Relaxed structures from a DFT study of interstitial H at the intrinsic stacking fault on (111) in Cu (Fm-3m)

They can include metastable forms and reference structures, such as a clean host or a free molecule. Learned potentials proposed many of the starting structures, and made any amorphous part.

A guest at one site (Cu132H), relaxed in r2SCAN:
133
Lattice="7.5852 -4.3793 0 0 8.7586 0 0 0 22.7193" pbc="T T T"
Cu 5.056 -2.919 2.057
Cu 1.264 -0.73 2.057
Cu 3.793 -0.73 2.057
Cu 6.321 -0.73 2.057
Cu 0 1.46 2.057
Cu 2.529 1.46 2.057
Cu 5.057 1.46 2.057
Cu 1.264 3.649 2.057
Cu 3.793 3.649 2.057
Cu 6.321 3.649 2.057
Cu 0 5.839 2.057
Cu 2.528 5.839 2.057
Cu 6.321 -3.649 4.118
Cu 2.528 -1.46 4.119
Cu 5.056 -1.46 4.12
Cu 1.265 0.73 4.118
Cu 3.793 0.731 4.12
Cu 6.321 0.729 4.12
Cu 0 2.919 4.119
Cu 2.529 2.92 4.12
Cu 5.057 2.92 4.119
Cu 1.264 5.108 4.12
Cu 3.792 5.11 4.12
Cu 0 7.298 4.118
Cu 3.791 -2.189 6.184
Cu 6.32 -2.19 6.18
Cu 0 0 6.178
Cu 2.529 0.001 6.18
Cu 5.057 0 6.182
Cu 1.266 2.19 6.18
Cu 3.794 2.191 6.184
Cu 6.322 2.189 6.18
Cu 0 4.378 6.184
Cu 2.528 4.379 6.182
Cu 5.056 4.381 6.18
Cu 1.264 6.568 6.18
Cu 5.054 -2.918 8.243
Cu 1.266 -0.731 8.238
Cu 3.793 -0.728 8.244
Cu 6.32 -0.73 8.244
Cu 0 1.462 8.238
Cu 2.532 1.462 8.243
Cu 5.058 1.459 8.244
Cu 1.266 3.649 8.244
Cu 6.319 3.648 8.238
Cu 3.793 3.651 8.244
Cu 0 5.835 8.243
Cu 2.527 5.838 8.244
Cu 6.293 -3.633 10.295
Cu 2.543 -1.468 10.309
Cu 5.061 -1.457 10.316
Cu 1.292 0.746 10.295
Cu 3.793 0.726 10.316
Cu 6.317 0.732 10.316
Cu 0 2.936 10.309
Cu 2.525 2.922 10.316
Cu 5.042 2.911 10.309
Cu 1.268 5.111 10.316
Cu 3.792 5.105 10.316
Cu 0 7.267 10.295
H 0 0 11.354
Cu 5.042 -2.911 12.4
Cu 1.292 -0.746 12.414
Cu 3.793 -0.725 12.393
Cu 6.317 -0.732 12.393
Cu 0 1.492 12.414
Cu 2.543 1.468 12.4
Cu 5.061 1.457 12.393
Cu 1.268 3.648 12.393
Cu 6.293 3.633 12.414
Cu 3.792 3.654 12.393
Cu 0 5.822 12.4
Cu 2.525 5.837 12.393
Cu 6.319 -3.648 14.471
Cu 2.532 -1.462 14.466
Cu 5.058 -1.459 14.465
Cu 1.266 0.731 14.471
Cu 3.793 0.729 14.465
Cu 6.32 0.731 14.465
Cu 0 2.923 14.466
Cu 2.527 2.92 14.465
Cu 5.054 2.918 14.466
Cu 1.266 5.11 14.465
Cu 3.793 5.108 14.465
Cu 0 7.297 14.471
Cu 3.794 -2.19 16.525
Cu 6.322 -2.188 16.529
Cu 0 0 16.531
Cu 2.529 -0.001 16.529
Cu 5.057 0 16.527
Cu 1.264 2.191 16.529
Cu 3.791 2.189 16.525
Cu 6.32 2.19 16.529
Cu 0 4.381 16.525
Cu 2.528 4.379 16.527
Cu 5.056 4.378 16.529
Cu 1.266 6.569 16.529
Cu 5.057 -2.92 18.59
Cu 1.265 -0.73 18.591
Cu 3.793 -0.731 18.589
Cu 6.321 -0.729 18.589
Cu 0 1.46 18.591
Cu 2.528 1.46 18.59
Cu 5.056 1.46 18.589
Cu 3.792 3.649 18.589
Cu 6.321 3.649 18.591
Cu 1.264 3.65 18.589
Cu 0 5.839 18.59
Cu 2.529 5.839 18.589
Cu 6.321 -3.649 20.652
Cu 2.529 -1.46 20.652
Cu 5.057 -1.46 20.652
Cu 1.264 0.73 20.652
Cu 3.793 0.73 20.652
Cu 6.321 0.73 20.652
Cu 0 2.92 20.652
Cu 2.528 2.92 20.652
Cu 5.056 2.919 20.652
Cu 1.264 5.109 20.652
Cu 3.793 5.109 20.652
Cu 0 7.299 20.652
Cu 3.793 -2.19 22.714
Cu 6.321 -2.19 22.714
Cu 0 0 22.714
Cu 2.528 0 22.714
Cu 5.057 0 22.714
Cu 1.264 2.19 22.714
Cu 3.793 2.19 22.714
Cu 6.321 2.19 22.714
Cu 0 4.379 22.714
Cu 2.528 4.379 22.714
Cu 5.057 4.379 22.714
Cu 1.264 6.569 22.714

A guest at one site (Cu132H), relaxed in r2SCAN:
133
Lattice="7.5852 -4.3793 0 0 8.7586 0 0 0 22.7193" pbc="T T T"
Cu 6.321 -2.189 -0.001
Cu 0 0 -0.001
Cu 2.529 0 -0.001
Cu 1.264 2.191 -0.001
Cu 6.321 2.19 -0.001
Cu 5.056 4.38 -0.001
Cu 1.265 6.569 -0.001
Cu 5.057 -2.919 2.061
Cu 1.264 -0.73 2.06
Cu 3.793 -0.73 2.06
Cu 6.321 -0.729 2.06
Cu 0 1.46 2.06
Cu 2.529 1.46 2.061
Cu 5.056 1.46 2.06
Cu 3.792 3.649 2.06
Cu 6.321 3.65 2.06
Cu 1.264 3.65 2.06
Cu 0 5.839 2.061
Cu 2.529 5.84 2.06
Cu 6.321 -3.649 4.122
Cu 2.528 -1.459 4.123
Cu 5.056 -1.459 4.123
Cu 1.264 0.73 4.122
Cu 3.793 0.731 4.123
Cu 6.321 0.73 4.123
Cu 0 2.92 4.123
Cu 2.529 2.92 4.123
Cu 5.057 2.92 4.123
Cu 1.264 5.109 4.123
Cu 3.792 5.11 4.123
Cu 0 7.299 4.122
Cu 3.792 -2.189 6.184
Cu 6.321 -2.189 6.184
Cu 0 0 6.183
Cu 2.528 0.001 6.184
Cu 5.057 0 6.185
Cu 1.265 2.19 6.184
Cu 3.793 2.191 6.184
Cu 6.321 2.19 6.184
Cu 0 4.379 6.184
Cu 2.528 4.38 6.185
Cu 5.057 4.38 6.184
Cu 1.264 6.569 6.184
Cu 5.055 -2.918 8.245
Cu 1.265 -0.73 8.244
Cu 3.792 -0.729 8.246
Cu 6.321 -0.73 8.246
Cu 0 1.461 8.244
Cu 2.53 1.461 8.245
Cu 5.057 1.46 8.246
Cu 1.264 3.649 8.246
Cu 6.32 3.649 8.244
Cu 3.793 3.65 8.246
Cu 0 5.837 8.245
Cu 2.528 5.839 8.246
Cu 6.319 -3.648 10.306
Cu 2.532 -1.461 10.311
Cu 5.058 -1.458 10.313
Cu 1.266 0.731 10.306
Cu 3.793 0.729 10.313
Cu 6.32 0.731 10.313
Cu 0 2.924 10.311
Cu 2.528 2.921 10.313
Cu 5.054 2.918 10.311
Cu 1.265 5.11 10.313
Cu 3.792 5.108 10.313
Cu 0 7.297 10.306
Cu 5.043 -2.911 12.384
Cu 1.293 -0.746 12.369
Cu 3.794 -0.726 12.391
Cu 6.317 -0.731 12.391
Cu 0 1.493 12.369
Cu 2.542 1.468 12.384
Cu 5.06 1.457 12.391
Cu 1.268 3.649 12.391
Cu 6.292 3.633 12.369
Cu 3.792 3.654 12.391
Cu 0 5.824 12.384
Cu 2.525 5.837 12.391
H 0 0 13.411
Cu 6.296 -3.634 14.483
Cu 2.543 -1.468 14.468
Cu 5.061 -1.457 14.461
Cu 1.29 0.745 14.483
Cu 3.792 0.725 14.461
Cu 6.317 0.733 14.461
Cu 0 2.937 14.468
Cu 2.524 2.922 14.461
Cu 5.042 2.911 14.468
Cu 1.268 5.112 14.461
Cu 3.793 5.105 14.461
Cu 0 7.27 14.483
Cu 3.798 -2.193 16.529
Cu 6.325 -2.187 16.531
Cu 0 0 16.547
Cu 2.529 -0.004 16.531
Cu 5.057 0 16.526
Cu 1.261 2.193 16.531
Cu 3.787 2.187 16.529
Cu 6.317 2.192 16.531
Cu 0 4.386 16.529
Cu 2.528 4.38 16.526
Cu 5.056 4.375 16.531
Cu 1.268 6.571 16.531
Cu 5.059 -2.92 18.593
Cu 1.266 -0.73 18.6
Cu 3.794 -0.73 18.59
Cu 6.321 -0.728 18.59
Cu 0 1.462 18.6
Cu 2.527 1.459 18.593
Cu 5.056 1.46 18.59
Cu 3.792 3.649 18.59
Cu 6.319 3.649 18.6
Cu 1.264 3.651 18.59
Cu 0 5.842 18.593
Cu 2.53 5.839 18.59
Cu 6.321 -3.649 20.658
Cu 2.53 -1.46 20.655
Cu 5.057 -1.459 20.653
Cu 1.264 0.73 20.658
Cu 3.792 0.73 20.653
Cu 6.321 0.73 20.653
Cu 0 2.922 20.655
Cu 2.528 2.92 20.653
Cu 5.055 2.919 20.655
Cu 1.264 5.11 20.653
Cu 3.793 5.109 20.653
Cu 0 7.299 20.658
Cu 3.793 -2.19 22.717
Cu 5.057 0 22.717
Cu 3.792 2.19 22.717
Cu 0 4.381 22.717
Cu 2.528 4.38 22.717

A guest at one site (Cu132H), relaxed in r2SCAN:
133
Lattice="7.5852 -4.3793 0 0 8.7586 0 0 0 22.7193" pbc="T T T"
Cu 1.265 -0.731 2.046
Cu 3.792 -0.73 2.049
Cu 0 1.46 2.046
Cu 2.53 1.46 2.046
Cu 1.265 3.648 2.049
Cu 6.323 3.649 2.049
Cu 5.056 -2.919 2.052
Cu 6.32 -0.73 2.052
Cu 5.059 1.461 2.052
Cu 3.795 3.65 2.052
Cu 0.001 5.836 2.052
Cu 2.529 5.836 2.052
Cu 6.32 -3.647 4.107
Cu 5.052 -1.457 4.115
Cu 7.582 -1.461 4.107
Cu 1.265 0.729 4.106
Cu 3.795 0.733 4.107
Cu 6.322 0.729 4.119
Cu 2.533 2.919 4.107
Cu 5.063 2.922 4.115
Cu 1.265 5.102 4.115
Cu 3.793 5.109 4.119
Cu 0.003 7.296 4.107
Cu 2.527 7.296 4.107
Cu 6.31 -2.183 6.167
Cu 2.534 -0.003 6.16
Cu 5.053 0.006 6.179
Cu 7.583 -0.008 6.179
Cu 1.265 2.194 6.16
Cu 3.805 2.196 6.167
Cu 6.33 2.19 6.179
Cu 2.532 4.371 6.179
Cu 5.062 4.385 6.179
Cu 7.581 4.376 6.16
Cu 1.265 6.555 6.167
Cu 3.785 6.57 6.179
Cu 7.515 -2.879 8.215
Cu 3.802 -0.735 8.245
Cu 6.315 -0.72 8.247
Cu 7.58 1.449 8.247
Cu 2.6 1.5 8.215
Cu 5.069 1.46 8.247
Cu 6.313 3.644 8.245
Cu 1.265 3.659 8.245
Cu 3.8 3.659 8.247
Cu 2.535 5.828 8.247
Cu 5.046 5.839 8.247
Cu 1.265 7.946 8.215
H 1.265 0.729 8.772
Cu 5.059 -1.461 10.319
Cu 7.58 -1.448 10.328
Cu 3.807 0.728 10.328
Cu 6.322 0.729 10.324
Cu 2.535 2.932 10.328
Cu 5.056 2.918 10.319
Cu 7.578 2.907 10.328
Cu 1.265 5.11 10.319
Cu 3.793 5.109 10.324
Cu 6.308 5.108 10.328
Cu 2.537 7.286 10.328
Cu 1.265 0.729 10.411
Cu 5.053 -2.917 12.401
Cu 7.579 -2.916 12.409
Cu 3.792 -0.73 12.396
Cu 6.316 -0.728 12.401
Cu 2.536 1.463 12.409
Cu 5.062 1.462 12.401
Cu 1.265 3.647 12.396
Cu 6.323 3.65 12.396
Cu 3.799 3.651 12.401
Cu 0.001 5.833 12.401
Cu 2.529 5.833 12.401
Cu 1.265 8.02 12.409
Cu 2.531 -1.461 14.466
Cu 5.057 -1.46 14.465
Cu 1.265 0.729 14.47
Cu 3.795 0.729 14.466
Cu 6.322 0.729 14.468
Cu 0.001 2.921 14.466
Cu 2.529 2.921 14.466
Cu 5.058 2.919 14.465
Cu 1.265 5.108 14.465
Cu 3.793 5.109 14.468
Cu 6.32 5.108 14.466
Cu -0.001 7.297 14.466
Cu 3.794 -2.19 16.526
Cu 6.322 -2.19 16.525
Cu 2.53 -0.001 16.527
Cu 5.058 -0.001 16.526
Cu 1.265 2.19 16.527
Cu 3.793 2.189 16.525
Cu 6.321 2.189 16.526
Cu 0.001 4.38 16.526
Cu 2.529 4.38 16.526
Cu 5.057 4.378 16.526
Cu 1.265 6.568 16.525
Cu 0 8.758 16.527
Cu 5.058 -2.92 18.587
Cu 1.265 -0.73 18.587
Cu 3.794 -0.731 18.587
Cu 6.322 -0.731 18.587
Cu 0.001 1.459 18.587
Cu 2.529 1.459 18.587
Cu 5.057 1.459 18.587
Cu 1.265 3.649 18.587
Cu 3.793 3.649 18.587
Cu 6.321 3.649 18.587
Cu 0.001 5.839 18.587
Cu 2.529 5.839 18.587
Cu 6.322 -3.65 20.647
Cu 2.529 -1.46 20.647
Cu 5.057 -1.46 20.647
Cu 1.265 0.729 20.647
Cu 3.793 0.73 20.647
Cu 6.322 0.729 20.648
Cu 0.001 2.919 20.647
Cu 2.529 2.919 20.647
Cu 5.058 2.919 20.647
Cu 1.265 5.108 20.647
Cu 3.793 5.109 20.648
Cu 0.001 7.298 20.647
Cu 3.793 -2.19 22.709
Cu 6.321 -2.19 22.709
Cu 0.001 -0.001 22.707
Cu 2.529 -0.001 22.707
Cu 5.057 0 22.709
Cu 1.265 2.189 22.707
Cu 3.794 2.19 22.709
Cu 6.322 2.189 22.709
Cu 0.001 4.378 22.709
Cu 2.529 4.378 22.709
Cu 5.058 4.379 22.709
Cu 1.265 6.567 22.709

A guest at one site (Cu132H), relaxed in r2SCAN:
133
Lattice="7.5852 -4.3793 0 0 8.7586 0 0 0 22.7193" pbc="T T T"
Cu 7.584 -2.919 2.046
Cu 2.53 1.46 2.046
Cu 1.265 8.026 2.046
Cu 5.056 -2.919 2.056
Cu 3.791 -0.73 2.054
Cu 6.32 -0.73 2.056
Cu 5.058 1.46 2.056
Cu 1.265 3.647 2.054
Cu 3.794 3.649 2.056
Cu 6.323 3.65 2.054
Cu 0.001 5.837 2.056
Cu 2.528 5.837 2.056
Cu 6.321 -3.646 4.115
Cu 5.051 -1.457 4.118
Cu 7.581 -1.462 4.115
Cu 1.265 0.729 4.099
Cu 3.794 0.734 4.115
Cu 6.321 0.729 4.12
Cu 2.533 2.917 4.115
Cu 5.063 2.922 4.118
Cu 1.265 5.102 4.118
Cu 3.793 5.108 4.12
Cu 0.004 7.295 4.115
Cu 2.525 7.295 4.115
Cu 6.307 -2.182 6.18
Cu 2.555 -0.016 6.163
Cu 5.057 0.004 6.187
Cu 7.581 -0.003 6.187
Cu 1.265 2.219 6.163
Cu 3.808 2.197 6.18
Cu 6.325 2.187 6.187
Cu 2.533 4.376 6.187
Cu 5.057 4.383 6.187
Cu 7.559 4.363 6.163
Cu 1.265 6.551 6.18
Cu 3.789 6.566 6.187
H 1.265 0.729 7.221
Cu 7.558 -2.905 8.275
Cu 3.807 -0.739 8.259
Cu 6.325 -0.728 8.253
Cu 2.556 1.475 8.275
Cu 5.058 1.455 8.253
Cu 7.582 1.461 8.253
Cu 6.307 3.641 8.259
Cu 1.265 3.665 8.259
Cu 3.789 3.651 8.253
Cu 2.533 5.84 8.253
Cu 5.057 5.834 8.253
Cu 1.265 7.997 8.275
Cu 2.532 -1.459 10.327
Cu 5.062 -1.463 10.326
Cu 1.265 0.729 10.341
Cu 3.793 0.725 10.327
Cu 6.321 0.729 10.323
Cu 0.003 2.921 10.327
Cu 2.526 2.921 10.327
Cu 5.053 2.916 10.326
Cu 7.582 2.92 10.327
Cu 1.265 5.114 10.326
Cu 3.793 5.108 10.323
Cu 6.321 5.105 10.327
Cu 7.584 -2.919 12.402
Cu 3.794 -0.731 12.399
Cu 6.322 -0.73 12.397
Cu 2.53 1.46 12.402
Cu 5.057 1.458 12.397
Cu 3.792 3.649 12.397
Cu 6.32 3.648 12.399
Cu 1.265 3.65 12.399
Cu 0 5.839 12.397
Cu 2.529 5.839 12.397
Cu 5.057 5.838 12.397
Cu 1.265 8.026 12.402
Cu 2.529 -1.461 14.464
Cu 5.058 -1.461 14.463
Cu 1.265 0.729 14.465
Cu 3.793 0.729 14.464
Cu 6.321 0.729 14.462
Cu 0.001 2.919 14.464
Cu 2.528 2.919 14.464
Cu 5.056 2.918 14.463
Cu 1.265 5.11 14.463
Cu 3.793 5.108 14.462
Cu 6.321 5.108 14.464
Cu 0 7.298 14.464
Cu 3.793 -2.19 16.524
Cu 6.321 -2.19 16.524
Cu 0 -0.001 16.525
Cu 2.529 -0.001 16.525
Cu 5.057 -0.001 16.524
Cu 1.265 2.189 16.525
Cu 3.793 2.189 16.524
Cu 6.321 2.189 16.524
Cu 0 4.379 16.524
Cu 2.529 4.379 16.524
Cu 5.057 4.378 16.524
Cu 1.265 6.568 16.524
Cu 5.057 -2.92 18.586
Cu 1.265 -0.731 18.586
Cu 3.793 -0.731 18.586
Cu 6.321 -0.731 18.586
Cu 0 1.459 18.586
Cu 2.529 1.459 18.586
Cu 5.057 1.459 18.586
Cu 1.265 3.649 18.586
Cu 3.793 3.649 18.586
Cu 6.321 3.649 18.586
Cu 0.001 5.838 18.586
Cu 2.528 5.838 18.586
Cu 6.321 -3.65 20.648
Cu 5.056 -1.46 20.649
Cu 1.265 0.729 20.647
Cu 3.793 0.729 20.648
Cu 6.321 0.729 20.649
Cu 0 2.919 20.648
Cu 2.529 2.919 20.648
Cu 5.058 2.919 20.649
Cu 1.265 5.108 20.649
Cu 3.793 5.108 20.649
Cu 0 7.298 20.648
Cu 2.529 7.298 20.648
Cu 3.793 -2.19 22.712
Cu 6.32 -2.189 22.71
Cu 0 -0.001 22.707
Cu 2.529 -0.001 22.707
Cu 5.057 0 22.712
Cu 1.265 2.189 22.707
Cu 3.794 2.19 22.71
Cu 6.322 2.189 22.712
Cu 0 4.378 22.712
Cu 2.529 4.378 22.712
Cu 5.057 4.379 22.712
Cu 1.265 6.567 22.71

A guest at one site (Cu132H), relaxed in r2SCAN:
133
Lattice="7.5852 -4.3793 0 0 8.7586 0 0 0 22.7193" pbc="T T T"
Cu 1.291 -0.746 2.036
Cu 0 1.489 2.036
Cu 6.295 3.634 2.036
Cu 5.043 -2.912 2.053
Cu 3.793 -0.726 2.059
Cu 6.317 -0.733 2.059
Cu 2.543 1.467 2.053
Cu 5.061 1.457 2.059
Cu 1.268 3.647 2.059
Cu 3.793 3.653 2.059
Cu 0 5.822 2.053
Cu 2.525 5.836 2.059
H 0 -0.001 3.093
Cu 6.295 -3.635 4.15
Cu 2.543 -1.469 4.133
Cu 5.061 -1.458 4.127
Cu 1.291 0.744 4.15
Cu 3.793 0.725 4.127
Cu 6.317 0.731 4.127
Cu 0 2.935 4.133
Cu 2.525 2.921 4.127
Cu 5.043 2.911 4.133
Cu 1.268 5.111 4.127
Cu 3.793 5.104 4.127
Cu 0 7.268 4.15
Cu 3.798 -2.194 6.195
Cu 6.325 -2.188 6.198
Cu 0 -0.001 6.214
Cu 2.529 -0.005 6.198
Cu 5.057 -0.001 6.193
Cu 1.261 2.192 6.198
Cu 3.787 2.186 6.195
Cu 6.317 2.191 6.198
Cu 0 4.385 6.195
Cu 2.529 4.379 6.193
Cu 5.056 4.374 6.198
Cu 1.268 6.57 6.198
Cu 5.059 -2.921 8.258
Cu 1.266 -0.732 8.265
Cu 3.794 -0.731 8.256
Cu 6.321 -0.729 8.256
Cu 0 1.461 8.265
Cu 2.527 1.458 8.258
Cu 5.056 1.459 8.256
Cu 3.792 3.648 8.256
Cu 6.319 3.648 8.265
Cu 1.264 3.65 8.256
Cu 0 5.84 8.258
Cu 2.53 5.838 8.256
Cu 6.321 -3.65 10.327
Cu 2.53 -1.461 10.324
Cu 5.057 -1.46 10.322
Cu 1.265 0.729 10.327
Cu 3.793 0.729 10.322
Cu 6.321 0.729 10.322
Cu 0 2.92 10.324
Cu 2.528 2.919 10.322
Cu 5.056 2.918 10.324
Cu 1.264 5.109 10.322
Cu 3.793 5.108 10.322
Cu 0 7.298 10.327
Cu 5.056 -2.92 12.395
Cu 1.265 -0.731 12.397
Cu 3.793 -0.73 12.394
Cu 6.321 -0.73 12.394
Cu 0 1.459 12.397
Cu 2.529 1.46 12.395
Cu 5.057 1.459 12.394
Cu 1.265 3.649 12.394
Cu 3.793 3.649 12.394
Cu 6.321 3.649 12.397
Cu 0 5.837 12.395
Cu 2.528 5.838 12.394
Cu 6.321 -3.65 14.461
Cu 2.529 -1.461 14.46
Cu 5.056 -1.46 14.46
Cu 1.265 0.729 14.461
Cu 3.793 0.73 14.46
Cu 6.321 0.729 14.46
Cu 0 2.919 14.46
Cu 2.529 2.919 14.46
Cu 5.056 2.919 14.46
Cu 1.264 5.108 14.46
Cu 3.793 5.109 14.46
Cu 0 7.298 14.461
Cu 3.792 -2.19 16.522
Cu 6.321 -2.19 16.52
Cu 0 -0.001 16.52
Cu 2.529 -0.001 16.52
Cu 5.057 -0.001 16.522
Cu 1.265 2.189 16.52
Cu 3.793 2.189 16.522
Cu 6.321 2.188 16.52
Cu 0 4.378 16.522
Cu 2.529 4.379 16.522
Cu 5.056 4.379 16.52
Cu 1.265 6.568 16.52
Cu 5.055 -2.919 18.582
Cu 1.265 -0.731 18.579
Cu 3.793 -0.73 18.584
Cu 6.321 -0.731 18.584
Cu 0 1.459 18.579
Cu 2.53 1.46 18.582
Cu 5.057 1.459 18.584
Cu 1.264 3.648 18.584
Cu 3.793 3.649 18.584
Cu 6.321 3.649 18.579
Cu 0 5.837 18.582
Cu 2.528 5.838 18.584
Cu 6.319 -3.649 20.638
Cu 2.527 -1.459 20.645
Cu 5.056 -1.46 20.647
Cu 1.266 0.73 20.638
Cu 3.794 0.73 20.647
Cu 6.321 0.728 20.647
Cu 0 2.917 20.645
Cu 2.53 2.919 20.647
Cu 5.059 2.92 20.645
Cu 1.264 5.107 20.647
Cu 3.792 5.11 20.647
Cu 0 7.296 20.638
Cu 3.787 -2.187 22.709
Cu 6.317 -2.192 22.707
Cu 0 -0.001 22.69
Cu 2.529 0.004 22.707
Cu 5.057 -0.001 22.712
Cu 1.268 2.187 22.707
Cu 3.799 2.192 22.709
Cu 6.325 2.186 22.707
Cu 0 4.372 22.709
Cu 2.529 4.379 22.712
Cu 5.056 4.383 22.707
Cu 1.261 6.565 22.707

A guest at one site (Cu132H), relaxed in r2SCAN:
133
Lattice="7.5852 -4.3793 0 0 8.7586 0 0 0 22.7193" pbc="T T T"
H 2.528 1.459 0.519
Cu 5.057 -2.92 2.068
Cu 7.571 -2.922 2.074
Cu 3.802 -0.741 2.074
Cu 6.323 -0.731 2.065
Cu 5.071 1.457 2.074
Cu 6.319 3.648 2.065
Cu 1.259 3.663 2.074
Cu 3.797 3.663 2.074
Cu 0 5.839 2.068
Cu 2.528 5.841 2.065
Cu 1.255 8.018 2.074
Cu 2.528 1.459 2.159
Cu 2.528 -1.455 4.132
Cu 5.063 -1.462 4.135
Cu 6.326 0.725 4.135
Cu 0.004 2.917 4.132
Cu 5.053 2.917 4.132
Cu 7.579 2.917 4.135
Cu 1.265 5.116 4.135
Cu 3.791 5.116 4.135
Cu 6.316 5.104 4.135
Cu 1.256 0.725 4.15
Cu 3.8 0.725 4.15
Cu 2.528 2.928 4.15
Cu 3.794 -2.186 6.195
Cu 6.323 -2.192 6.195
Cu 2.528 0 6.206
Cu 5.06 -0.002 6.2
Cu 1.264 2.189 6.206
Cu 3.793 2.189 6.206
Cu 6.318 2.187 6.195
Cu 0.003 4.378 6.195
Cu 2.528 4.382 6.2
Cu 5.053 4.378 6.195
Cu 7.582 4.377 6.2
Cu 1.263 6.572 6.195
Cu 5.057 -2.92 8.256
Cu 1.263 -0.73 8.26
Cu 3.794 -0.73 8.26
Cu 6.323 -0.731 8.257
Cu 0 1.458 8.26
Cu 2.528 1.459 8.264
Cu 5.057 1.458 8.26
Cu 1.265 3.65 8.26
Cu 3.792 3.65 8.26
Cu 6.319 3.648 8.257
Cu 0 5.839 8.256
Cu 2.528 5.841 8.257
Cu 2.528 -1.46 10.323
Cu 5.057 -1.46 10.322
Cu 1.264 0.729 10.324
Cu 3.793 0.729 10.324
Cu 6.322 0.729 10.322
Cu 0 2.919 10.323
Cu 2.528 2.92 10.324
Cu 5.057 2.919 10.323
Cu 1.264 5.11 10.322
Cu 3.793 5.11 10.322
Cu 6.32 5.109 10.322
Cu -0.001 7.298 10.322
Cu 5.057 -2.92 12.394
Cu 1.264 -0.731 12.393
Cu 3.792 -0.731 12.393
Cu 6.321 -0.73 12.393
Cu 0 1.46 12.393
Cu 2.528 1.459 12.394
Cu 5.057 1.46 12.393
Cu 1.264 3.649 12.393
Cu 3.793 3.649 12.393
Cu 6.321 3.649 12.393
Cu 0 5.839 12.394
Cu 2.528 5.838 12.393
Cu 6.321 -3.649 14.458
Cu 5.056 -1.46 14.458
Cu 7.584 -1.46 14.458
Cu 1.264 0.73 14.456
Cu 3.793 0.73 14.456
Cu 6.321 0.73 14.458
Cu 2.528 2.919 14.456
Cu 5.058 2.92 14.458
Cu 1.264 5.108 14.458
Cu 3.793 5.108 14.458
Cu 0 7.299 14.458
Cu 2.528 7.297 14.458
Cu 6.319 -2.189 16.519
Cu 0.001 0 16.516
Cu 2.528 -0.001 16.514
Cu 5.056 0 16.516
Cu 7.583 0.001 16.519
Cu 1.264 2.19 16.514
Cu 3.793 2.19 16.514
Cu 6.323 2.191 16.519
Cu 2.528 4.378 16.516
Cu 5.059 4.38 16.519
Cu 1.264 6.567 16.519
Cu 3.792 6.567 16.519
Cu 5.057 -2.92 18.585
Cu 7.584 -2.917 18.574
Cu 3.791 -0.733 18.574
Cu 6.315 -0.727 18.582
Cu 2.528 1.459 18.574
Cu 5.058 1.463 18.574
Cu 1.261 3.649 18.574
Cu 3.796 3.649 18.574
Cu 6.327 3.652 18.582
Cu 0 5.839 18.585
Cu 2.528 5.832 18.582
Cu 1.266 8.026 18.574
Cu 6.326 -3.644 20.646
Cu 5.049 -1.459 20.646
Cu 7.573 -1.453 20.634
Cu 1.26 0.727 20.627
Cu 3.797 0.727 20.627
Cu 6.316 0.736 20.646
Cu 2.528 2.924 20.627
Cu 5.068 2.926 20.634
Cu 1.261 5.102 20.646
Cu 3.795 5.102 20.646
Cu 0.008 7.3 20.646
Cu 2.528 7.285 20.634
Cu 6.309 -2.19 22.715
Cu 2.528 -0.083 22.684
Cu 5.065 -0.005 22.713
Cu 7.579 0.01 22.715
Cu 1.193 2.23 22.684
Cu 3.864 2.23 22.684
Cu 6.333 2.19 22.715
Cu 2.528 4.389 22.713
Cu 5.063 4.389 22.715
Cu 7.576 4.374 22.713
Cu 1.259 6.558 22.715
Cu 3.798 6.558 22.715
